Relaxed structures: In0.6875Ga0.3125As/In0.1875Al0.75Ga0.0625As0.4375Sb0.5625 on In0.75Al0.25As(001)

Each layer is strained to the substrate's lattice, and an alloy is one quasirandom cell.

Bulk In0.1875Al0.75Ga0.0625As0.4375Sb0.5625, strained in its (001) plane (12 Al, 7 As, 1 Ga, 3 In and 9 Sb atoms), relaxed in r2SCAN+rVV10:
32
Lattice="8.4584 0 0 0 8.4584 0 0 0 12.0731" pbc="T T T"
Al 0.023 0.014 0.521
Al 8.401 4.198 0.632
Al 4.188 0.049 0.725
In 4.318 4.166 0.855
Sb 6.396 0.097 2.151
As 6.528 4.103 2.227
Sb 2.043 0.038 2.259
Sb 1.981 4.208 2.338
In 6.382 6.249 3.701
Al 6.486 2.205 3.788
Al 2.091 6.369 3.834
Al 1.978 2.107 3.917
Sb 4.257 2.149 5.3
As 8.427 2.15 5.347
Sb 0.042 6.335 5.45
Sb 4.2 6.313 5.426
Al 8.368 0.139 6.779
Al 4.336 0.043 6.905
Al 0.007 4.114 6.881
Al 4.203 4.183 7.005
As 6.409 0.123 8.248
As 6.385 4.117 8.248
Sb 2.062 0.019 8.326
As 2.051 4.194 8.336
Al 6.464 2.121 9.708
In 6.453 6.348 9.686
Al 1.984 2.219 9.809
Ga 1.986 6.239 9.781
Sb 4.244 2.071 11.149
As 8.431 2.146 11.243
As 0.053 6.3 11.33
Sb 4.158 6.373 11.266

A superlattice of the two layers (18 Al, 33 As, 7 Ga, 23 In and 15 Sb atoms), relaxed in r2SCAN:
96
Lattice="8.4584 0 0 0 8.4584 0 0 0 35.8696" pbc="T T T"
Ga 4.247 0.046 0.749
In 0.016 4.116 0.719
In 8.45 0.114 0.809
In 4.214 4.192 0.755
As 6.223 0.046 2.22
As 2.244 0.053 2.21
As 6.353 4.192 2.234
As 2.107 4.184 2.277
In 6.322 6.34 3.705
In 2.149 6.353 3.733
In 2.172 2.112 3.84
In 6.293 2.129 3.821
As 8.447 6.36 5.211
As 8.456 2.105 5.291
As 4.254 6.242 5.307
As 4.237 2.221 5.433
Ga 4.251 4.274 6.797
In 8.436 4.261 6.783
In 4.254 8.42 6.778
In 8.429 8.431 6.787
As 2.222 4.336 8.19
As 6.235 4.238 8.279
As 2.116 8.357 8.257
As 6.336 8.455 8.346
In 2.153 2.128 9.63
Ga 6.296 2.118 9.645
Ga 2.156 6.338 9.627
Ga 6.306 6.341 9.639
As 0.003 6.306 10.885
As 8.358 2.147 10.977
As 4.23 6.423 11.025
As 4.32 2.025 11.115
In 8.448 8.425 12.418
In 4.253 4.25 12.518
In 8.426 4.259 12.507
Ga 4.247 8.427 12.488
As 2.19 8.432 13.875
As 6.273 8.418 13.895
As 2.107 4.241 14
As 6.343 4.249 14.068
In 2.104 2.077 15.445
In 6.35 2.051 15.472
In 2.121 6.366 15.518
In 6.331 6.391 15.544
As 4.215 2.016 16.973
As 0.01 2.093 17.035
As 8.453 6.34 17.09
As 4.225 6.419 17.087
Al 0.012 0.003 18.371
Al 4.208 0.036 18.394
Al 8.403 4.199 18.386
In 4.28 4.168 18.477
Sb 6.351 0.108 19.904
As 6.475 4.092 19.894
Sb 2.098 0.025 19.981
Sb 1.999 4.219 20.041
In 6.351 6.228 21.381
Al 6.46 2.224 21.486
Al 2.116 6.367 21.54
Al 1.995 2.108 21.597
Sb 4.25 2.159 22.996
As 8.429 2.156 22.998
Sb 0.032 6.333 23.098
Sb 4.204 6.31 23.131
Al 8.367 0.141 24.417
Al 0.008 4.117 24.521
Al 4.339 0.049 24.577
Al 4.202 4.184 24.682
As 6.42 0.126 25.891
As 6.393 4.119 25.881
Sb 2.055 0.02 25.967
As 2.044 4.197 25.97
Al 6.473 2.131 27.327
In 6.456 6.345 27.309
Al 1.976 2.228 27.43
Ga 1.979 6.233 27.402
Sb 4.248 2.087 28.741
As 8.429 2.164 28.854
As 0.054 6.29 28.942
Sb 4.157 6.361 28.867
Al 0.028 0.018 30.151
Al 8.399 4.199 30.329
Al 4.189 0.051 30.355
In 4.336 4.163 30.535
Sb 6.402 0.101 31.749
Sb 2.042 0.055 31.861
As 6.529 4.114 31.932
Sb 1.997 4.202 32.007
Al 6.492 2.156 33.422
In 6.381 6.305 33.351
Al 2.102 6.403 33.429
Al 1.982 2.081 33.554
Sb 4.266 2.037 34.906
As 8.429 2.084 34.94
Sb 0.076 6.374 35.042
Sb 4.178 6.43 35.023
